Relaxed structures from a DFT study of Mn on Ga's site at the Ga core of the 90° Shockley partial in GaAs (F-43m)

They can include metastable forms and reference structures, such as a clean host or a free molecule. Learned potentials proposed many of the starting structures, and made any amorphous part.

The defect in the dipole's cell (As288Ga287Mn, charge -2, net moment 4 μB), relaxed in r2SCAN:
576
Lattice="19.6274 -19.6999 0.0151 21.968 19.6999 -0.0305 0 0 16.0337" pbc="T T T"
As 20.434 -16.827 0.017
Ga 22.726 -15.999 0.015
As 15.68 -13.53 0.014
As 22.625 -13.541 0.011
Ga 18.001 -12.707 0.016
As 10.981 -10.252 0.024
As 17.968 -10.248 0.013
As 24.878 -10.24 0.002
Ga 20.287 -9.43 0.009
As 20.32 -6.973 0.011
As 27.198 -6.995 -0.001
Ga 22.636 -6.152 0.004
Ga 29.5 -6.203 0.013
Ga 8.583 -6.125 0.017
As 29.551 -3.751 0.002
As 8.458 -3.671 0.002
As 15.829 -3.674 0.015
As 22.759 -3.693 0.005
Ga 3.806 -2.868 0.017
Ga 18.164 -2.877 -0.005
Ga 25.078 -2.866 -0.006
As 18.533 -0.425 0.013
Ga 1.118 0.414 0.032
As 35.444 2.824 0.006
As 21.146 2.868 -0.002
Ga 23.474 3.701 -0.006
Ga 37.753 3.71 -0.007
Ga 16.645 3.756 0.001
As 30.601 6.101 0.025
As 16.713 6.192 0.003
As 23.582 6.159 -0.002
Ga 19.005 6.995 -0.003
Ga 25.912 6.971 0.001
Ga 32.939 6.96 0
As 12.132 9.411 -0.016
As 19.022 9.442 0
As 25.942 9.432 -0.002
Ga 14.429 10.206 0.019
Ga 21.319 10.266 -0.007
Ga 28.267 10.255 0.008
As 21.277 12.72 -0.01
As 28.234 12.717 -0.008
Ga 16.682 13.473 -0.013
Ga 23.58 13.543 -0.012
As 23.469 15.998 -0.019
Ga 18.844 16.802 -0.02
As 3.456 -0.417 0.085
Ga 7.925 0.39 0.06
Ga 30.589 3.613 0.071
As 14.402 12.643 0.053
Ga 31.856 -3.009 0.176
Ga 13.936 0.625 0.309
As 32.4 -0.63 0.646
Ga 11.676 0.588 1.308
As 12.139 -3.609 1.83
As 34.707 -0.594 1.78
Ga 12.13 -6.055 1.94
As 28.775 -0.468 1.946
Ga 24.312 0.419 1.944
As 10.979 2.916 1.898
Ga 8.708 7.006 1.947
As 16.981 -16.818 2.018
Ga 19.286 -15.987 2.021
As 19.171 -13.534 2.016
As 26.049 -13.511 1.991
Ga 14.471 -12.737 2.019
Ga 21.477 -12.714 2.013
As 14.466 -10.255 2.011
As 21.439 -10.26 2.01
As 28.307 -10.261 1.988
Ga 30.615 -9.505 1.999
Ga 9.801 -9.404 2.031
Ga 16.8 -9.415 2.018
Ga 23.74 -9.433 2.009
As 30.605 -7.079 2.003
As 16.83 -6.952 2.022
As 23.767 -6.981 2.007
As 9.798 -6.926 2.018
Ga 26.072 -6.173 2
Ga 19.166 -6.143 2.015
As 5.015 -3.672 2.03
As 19.293 -3.685 2.021
As 26.166 -3.718 1.998
Ga 35.107 -3.007 2.002
Ga 21.627 -2.861 2.005
Ga 28.47 -2.925 2.005
Mn 14.563 -2.79 1.992
As 21.961 -0.412 1.993
Ga 39.276 0.428 1.982
Ga 17.51 0.458 2.038
As 4.242 2.868 2.004
As 17.739 2.902 2.006
As 24.636 2.867 1.99
Ga 34.156 3.571 2.011
Ga 6.499 3.747 1.964
Ga 20.035 3.714 2.006
Ga 27.009 3.662 1.998
Ga 13.218 3.817 1.973
As 27.084 6.132 2.001
As 34.103 6.074 1.996
As 13.271 6.238 2.001
As 20.136 6.166 2.003
Ga 29.431 6.935 2.036
Ga 15.575 6.985 2.009
Ga 22.441 6.992 2.003
As 15.58 9.421 2.02
As 22.472 9.449 2.001
As 29.45 9.418 2.013
Ga 17.868 10.244 2.005
Ga 24.786 10.272 2.001
As 17.827 12.691 2.002
As 24.756 12.732 1.997
Ga 20.112 13.525 1.995
Ga 27.075 13.567 2.002
As 20.001 15.977 1.984
Ga 22.28 16.816 1.983
As 21.963 19.273 1.991
Ga 32.891 -6.296 2.097
Ga 7.337 -2.801 2.065
As 15.278 -0.383 2.063
Ga 4.66 0.419 2.071
As 31.71 2.765 2.118
As 32.859 -3.87 2.197
As 7.039 -0.344 2.204
Ga 31.045 0.377 2.401
As 11.787 -0.386 3.632
Ga 11.171 -2.778 3.895
As 38.104 -0.429 3.938
Ga 27.653 0.394 3.921
Ga 35.724 0.41 3.884
Ga 9.868 3.792 3.922
As 9.85 6.227 3.943
As 20.441 -16.826 4.023
Ga 22.734 -15.998 4.025
As 15.678 -13.54 4.018
As 22.621 -13.546 4.017
Ga 18 -12.714 4.017
Ga 24.913 -12.724 4.009
As 10.982 -10.261 4.026
As 17.97 -10.257 4.015
As 24.866 -10.277 4.009
Ga 27.162 -9.478 3.998
Ga 13.305 -9.369 4.005
Ga 20.288 -9.436 4.014
As 20.324 -6.98 4.012
As 27.159 -7.044 4.004
As 13.323 -6.885 3.974
Ga 29.466 -6.324 4.005
Ga 22.636 -6.153 4.009
Ga 15.688 -6.071 4.036
Ga 8.663 -6.007 4.029
As 29.464 -3.91 3.993
As 36.233 -3.762 4.024
As 22.758 -3.698 4.004
As 15.783 -3.626 4.032
As 8.674 -3.501 4.042
Ga 3.779 -2.88 4.022
Ga 18.14 -2.857 4.035
Ga 25.072 -2.877 3.999
As 3.448 -0.423 4.022
As 25.348 -0.424 3.98
Ga 1.131 0.418 4.002
Ga 14.096 0.397 4.021
Ga 20.861 0.415 4.031
As 28.151 2.823 4.023
As 14.288 2.88 3.966
As 21.159 2.87 4.006
As 35.42 2.856 4.001
As 7.582 2.99 3.992
Ga 16.583 3.688 4.003
Ga 23.488 3.699 3.999
Ga 37.752 3.701 3.985
As 16.683 6.144 4.013
As 23.597 6.163 4.002
Ga 32.941 6.947 4.008
Ga 12.138 7.018 4.003
Ga 18.982 6.965 4.006
Ga 25.926 6.985 4.002
As 12.128 9.445 4.007
As 19.009 9.417 4.006
As 25.966 9.455 4.002
Ga 14.437 10.198 4.032
Ga 21.306 10.252 4.005
Ga 28.297 10.297 4.01
As 21.267 12.707 4
As 28.297 12.78 4.002
Ga 16.683 13.49 4.014
Ga 23.568 13.532 3.998
As 23.45 15.986 3.99
Ga 18.85 16.819 3.984
As 18.523 -0.406 4.075
Ga 30.575 3.605 4.117
As 30.597 6.094 4.065
As 14.419 12.626 4.065
Ga 31.683 -3.037 4.195
Ga 8.089 0.598 4.289
As 31.178 -0.642 4.693
Ga 10.335 0.583 5.316
As 28.867 -0.61 5.783
As 34.792 -0.469 5.933
Ga 39.266 0.419 5.948
As 10.948 2.915 5.906
As 16.961 -16.825 6.023
Ga 19.273 -15.998 6.026
As 19.163 -13.542 6.024
As 26.047 -13.509 6.027
Ga 14.508 -12.698 6.021
Ga 21.471 -12.724 6.023
As 21.432 -10.268 6.02
As 28.31 -10.263 6.001
As 14.484 -10.231 6.005
Ga 30.609 -9.48 6.027
Ga 9.819 -9.39 6.029
Ga 16.819 -9.424 6.022
Ga 23.733 -9.444 6.011
As 30.602 -7.052 6.032
As 16.855 -6.971 6.014
As 23.755 -6.995 6.014
As 9.828 -6.901 6.029
Ga 26.059 -6.201 6.01
Ga 19.185 -6.149 6.018
Ga 12.179 -6.046 6.001
As 26.131 -3.755 6.01
As 4.987 -3.703 6.021
As 19.327 -3.694 6.015
As 12.237 -3.563 5.995
Ga 28.427 -3.009 5.978
Ga 21.656 -2.867 6.016
Ga 35.075 -2.931 6.01
Ga 7.293 -2.82 6.017
As 21.987 -0.419 6.022
Ga 24.302 0.433 6.003
As 4.237 2.874 6.017
As 17.698 2.863 6.013
As 24.624 2.88 6.01
Ga 6.505 3.75 6.02
Ga 13.235 3.719 5.973
Ga 20.013 3.684 6.005
Ga 26.982 3.695 6.002
Ga 34.233 3.688 6.037
As 20.123 6.146 6.01
As 13.257 6.169 5.994
As 27.079 6.158 6.013
As 34.155 6.152 6.012
Ga 8.712 6.997 5.963
Ga 15.555 6.961 6.017
Ga 22.434 6.973 6.005
Ga 29.424 6.971 6.043
As 15.573 9.403 6.034
As 22.466 9.432 6.007
As 29.457 9.449 6.021
Ga 17.866 10.226 6.01
Ga 24.781 10.255 6.006
As 17.834 12.672 6.007
As 24.745 12.714 6.001
Ga 20.112 13.531 6.003
Ga 27.061 13.543 6
As 20.004 15.987 5.993
Ga 22.286 16.825 5.995
As 21.989 19.285 5.979
Ga 32.897 -6.283 6.078
As 32.863 -3.854 6.14
Ga 14.676 -2.799 6.052
As 6.757 -0.405 6.094
Ga 4.479 0.41 6.059
Ga 17.325 0.413 6.069
As 31.906 2.82 6.132
As 14.936 -0.337 6.193
Ga 32.535 0.426 6.408
As 10.207 -0.392 7.633
Ga 10.823 -2.782 7.901
Ga 27.876 0.409 7.893
Ga 35.92 0.381 7.911
Ga 9.879 3.762 7.925
As 20.435 -16.828 8.032
Ga 22.726 -16 8.031
As 15.68 -13.532 8.03
As 22.626 -13.542 8.027
Ga 18.003 -12.713 8.033
Ga 24.908 -12.684 8.018
As 17.972 -10.256 8.03
As 10.982 -10.25 8.039
As 24.879 -10.24 8.017
Ga 13.317 -9.411 8.015
Ga 20.29 -9.435 8.026
Ga 27.182 -9.441 8.005
As 20.325 -6.977 8.026
As 27.199 -6.995 8.015
As 13.356 -6.94 7.989
Ga 22.641 -6.155 8.022
Ga 29.5 -6.202 8.029
Ga 8.598 -6.115 8.034
Ga 15.709 -6.139 8.019
As 29.552 -3.75 8.018
As 36.221 -3.786 8
As 8.504 -3.659 8.033
As 15.835 -3.685 8.029
As 22.769 -3.695 8.023
Ga 3.805 -2.869 8.037
Ga 18.194 -2.873 8.021
Ga 25.085 -2.866 8.012
As 18.534 -0.425 8.02
As 25.488 -0.423 7.951
As 38.224 -0.434 7.978
Ga 1.119 0.414 8.048
Ga 20.852 0.416 8.005
As 35.444 2.824 8.022
As 7.634 2.874 8.001
As 21.143 2.868 8.014
As 28.184 2.852 7.984
As 14.361 2.999 8.009
Ga 16.643 3.747 8.016
Ga 23.474 3.702 8.012
Ga 37.753 3.709 8.009
As 30.602 6.103 8.042
As 9.843 6.199 7.963
As 16.71 6.184 8.022
As 23.583 6.16 8.015
Ga 12.139 6.983 7.994
Ga 19.003 6.99 8.015
Ga 25.913 6.974 8.019
Ga 32.94 6.96 8.017
As 12.131 9.413 8.003
As 19.021 9.438 8.018
As 25.946 9.436 8.015
Ga 14.428 10.207 8.036
Ga 21.317 10.264 8.011
Ga 28.273 10.261 8.026
As 21.277 12.718 8.008
As 28.246 12.725 8.012
Ga 16.682 13.473 8.004
Ga 23.579 13.542 8.007
As 23.469 15.997 8
Ga 18.842 16.802 7.997
As 3.457 -0.417 8.101
Ga 7.918 0.391 8.074
Ga 30.59 3.614 8.088
As 14.401 12.644 8.071
Ga 31.858 -3.009 8.192
Ga 13.897 0.611 8.278
As 32.402 -0.63 8.664
Ga 11.655 0.6 9.319
As 34.708 -0.595 9.794
As 12.242 -3.567 9.869
As 10.974 2.924 9.913
As 16.981 -16.818 10.034
Ga 19.287 -15.99 10.037
As 19.173 -13.539 10.033
As 26.048 -13.51 10.007
Ga 14.472 -12.742 10.036
Ga 21.478 -12.718 10.03
As 14.467 -10.261 10.028
As 21.442 -10.263 10.027
As 28.307 -10.261 10.005
Ga 30.614 -9.503 10.016
Ga 9.819 -9.385 10.047
Ga 16.804 -9.434 10.035
Ga 23.743 -9.436 10.025
As 30.604 -7.077 10.02
As 16.842 -6.968 10.04
As 23.771 -6.984 10.024
As 9.83 -6.895 10.035
Ga 19.178 -6.153 10.032
Ga 26.075 -6.175 10.017
Ga 12.184 -6.048 9.962
As 5.024 -3.67 10.046
As 19.308 -3.693 10.039
As 26.172 -3.719 10.015
Ga 35.106 -3.008 10.018
Ga 21.643 -2.861 10.023
Ga 28.474 -2.925 10.022
Ga 14.691 -2.813 10.003
As 28.777 -0.468 9.962
As 21.964 -0.412 10.01
Ga 24.317 0.421 9.961
Ga 39.276 0.428 9.999
As 4.242 2.868 10.02
As 17.717 2.866 10.022
As 24.638 2.87 10.007
Ga 34.156 3.57 10.027
Ga 6.498 3.748 9.98
Ga 20.019 3.694 10.022
Ga 27.013 3.666 10.015
Ga 13.216 3.815 9.989
As 27.089 6.138 10.017
As 34.103 6.074 10.013
As 13.27 6.236 10.018
As 20.128 6.152 10.02
Ga 8.707 7.006 9.963
Ga 15.574 6.983 10.026
Ga 22.435 6.984 10.02
As 15.579 9.419 10.037
As 22.47 9.443 10.018
As 29.464 9.433 10.03
Ga 17.867 10.243 10.022
Ga 24.785 10.27 10.018
As 17.826 12.69 10.019
As 24.759 12.731 10.013
Ga 20.11 13.525 10.012
Ga 27.078 13.569 10.019
As 19.998 15.977 10
Ga 22.276 16.816 9.999
As 21.963 19.273 10.007
Ga 32.89 -6.295 10.114
Ga 7.35 -2.797 10.082
As 15.21 -0.399 10.08
Ga 4.659 0.419 10.087
Ga 17.501 0.405 10.052
As 31.711 2.765 10.135
Ga 29.438 6.944 10.052
As 32.858 -3.869 10.214
As 7.04 -0.341 10.222
Ga 31.046 0.377 10.418
As 11.762 -0.366 11.652
Ga 11.205 -2.757 11.94
Ga 27.655 0.394 11.936
Ga 35.721 0.409 11.901
Ga 9.865 3.793 11.944
As 20.441 -16.827 12.041
Ga 22.734 -15.998 12.042
As 15.679 -13.543 12.035
As 22.621 -13.547 12.035
Ga 18.002 -12.721 12.034
Ga 24.913 -12.725 12.027
As 10.982 -10.26 12.045
As 17.975 -10.265 12.031
As 24.867 -10.278 12.027
Ga 27.162 -9.479 12.015
Ga 13.307 -9.382 12.025
Ga 20.292 -9.441 12.031
As 20.329 -6.985 12.031
As 27.159 -7.045 12.022
As 13.324 -6.896 12.005
Ga 29.466 -6.324 12.023
Ga 22.641 -6.155 12.025
Ga 15.685 -6.108 12.043
Ga 8.675 -6 12.047
As 29.464 -3.91 12.012
As 36.231 -3.762 12.042
As 22.767 -3.7 12.021
As 15.777 -3.643 12.048
Ga 3.775 -2.88 12.033
Ga 18.16 -2.854 12.041
Ga 25.079 -2.877 12.015
As 3.447 -0.423 12.038
As 25.35 -0.424 11.996
As 38.101 -0.429 11.954
Ga 1.13 0.418 12.019
Ga 20.862 0.415 12.046
As 28.153 2.824 12.04
As 14.288 2.866 11.976
As 21.155 2.869 12.023
As 35.419 2.855 12.018
As 7.579 2.992 12.01
Ga 16.583 3.679 12.022
Ga 23.487 3.699 12.014
Ga 37.752 3.699 12.001
As 16.681 6.136 12.027
As 9.849 6.227 11.96
As 23.596 6.162 12.018
Ga 32.942 6.946 12.025
Ga 12.137 7.018 12.019
Ga 18.979 6.96 12.022
Ga 25.927 6.986 12.018
As 12.127 9.445 12.023
As 19.008 9.414 12.021
As 25.969 9.457 12.018
Ga 14.437 10.198 12.048
Ga 21.305 10.25 12.021
Ga 28.301 10.301 12.026
As 21.266 12.705 12.016
As 28.305 12.785 12.017
Ga 16.682 13.49 12.03
Ga 23.567 13.531 12.013
As 23.448 15.985 12.003
Ga 18.848 16.819 12
As 8.699 -3.494 12.051
As 18.517 -0.408 12.1
Ga 14.062 0.387 12.077
Ga 30.576 3.606 12.133
As 30.598 6.096 12.082
As 14.418 12.626 12.081
Ga 31.683 -3.037 12.214
Ga 8.081 0.601 12.311
As 31.177 -0.642 12.711
Ga 10.318 0.585 13.355
As 28.866 -0.611 13.799
As 10.946 2.915 13.926
As 16.961 -16.825 14.041
Ga 19.272 -15.998 14.044
As 19.163 -13.542 14.044
As 26.047 -13.508 14.045
Ga 14.508 -12.7 14.039
Ga 21.471 -12.724 14.041
As 21.432 -10.268 14.039
As 28.31 -10.264 14.019
As 14.485 -10.233 14.027
Ga 30.61 -9.481 14.044
Ga 9.818 -9.391 14.05
Ga 16.819 -9.425 14.031
Ga 23.733 -9.444 14.029
As 30.602 -7.052 14.049
As 16.856 -6.973 14.028
As 23.755 -6.995 14.033
As 9.828 -6.901 14.048
Ga 26.059 -6.201 14.027
Ga 19.184 -6.148 14.032
Ga 12.179 -6.045 14.034
As 26.13 -3.755 14.029
As 4.982 -3.703 14.027
As 19.324 -3.693 14.03
As 12.228 -3.562 14.036
Ga 28.427 -3.01 13.996
Ga 21.654 -2.867 14.025
Ga 35.074 -2.931 14.028
Ga 7.285 -2.819 14.022
As 34.79 -0.469 13.952
As 21.985 -0.419 14.037
Ga 24.301 0.432 14.018
Ga 39.264 0.418 13.964
As 4.237 2.874 14.035
As 17.697 2.862 14.032
As 24.624 2.879 14.025
Ga 13.235 3.714 13.988
Ga 20.012 3.684 14.025
Ga 26.982 3.694 14.018
Ga 6.504 3.75 14.039
As 20.123 6.146 14.026
As 13.257 6.165 14.006
As 27.079 6.157 14.029
As 34.154 6.151 14.029
Ga 8.713 6.997 13.982
Ga 15.555 6.96 14.031
Ga 22.433 6.973 14.022
As 15.573 9.402 14.048
As 22.466 9.432 14.022
As 29.456 9.448 14.038
Ga 17.866 10.225 14.025
Ga 24.78 10.255 14.021
As 17.834 12.671 14.023
As 24.744 12.713 14.015
Ga 20.112 13.53 14.018
Ga 27.06 13.543 14.012
As 20.004 15.987 14.008
Ga 22.286 16.825 14.01
As 21.988 19.285 13.996
Ga 32.897 -6.283 14.095
Ga 14.667 -2.799 14.097
As 6.754 -0.404 14.115
Ga 4.476 0.41 14.076
Ga 17.321 0.412 14.103
As 31.906 2.82 14.148
Ga 34.233 3.687 14.054
Ga 29.423 6.97 14.06
As 32.863 -3.854 14.158
As 14.933 -0.336 14.227
Ga 32.533 0.426 14.426
As 10.211 -0.402 15.663
Ga 10.768 -2.811 15.942
Ga 27.874 0.408 15.91
Ga 35.919 0.381 15.93
Ga 9.882 3.761 15.949
Ga 24.908 -12.683 16.036
Ga 13.315 -9.401 16.034
Ga 27.182 -9.441 16.022
As 13.356 -6.934 16.016
Ga 15.712 -6.106 16.024
As 36.222 -3.786 16.017
As 25.485 -0.423 15.968
As 38.224 -0.434 15.995
Ga 20.846 0.415 16.021
As 7.635 2.873 16.019
As 28.183 2.851 16.001
As 14.363 3.011 16.022
As 9.844 6.198 15.981
Ga 12.14 6.98 16.009
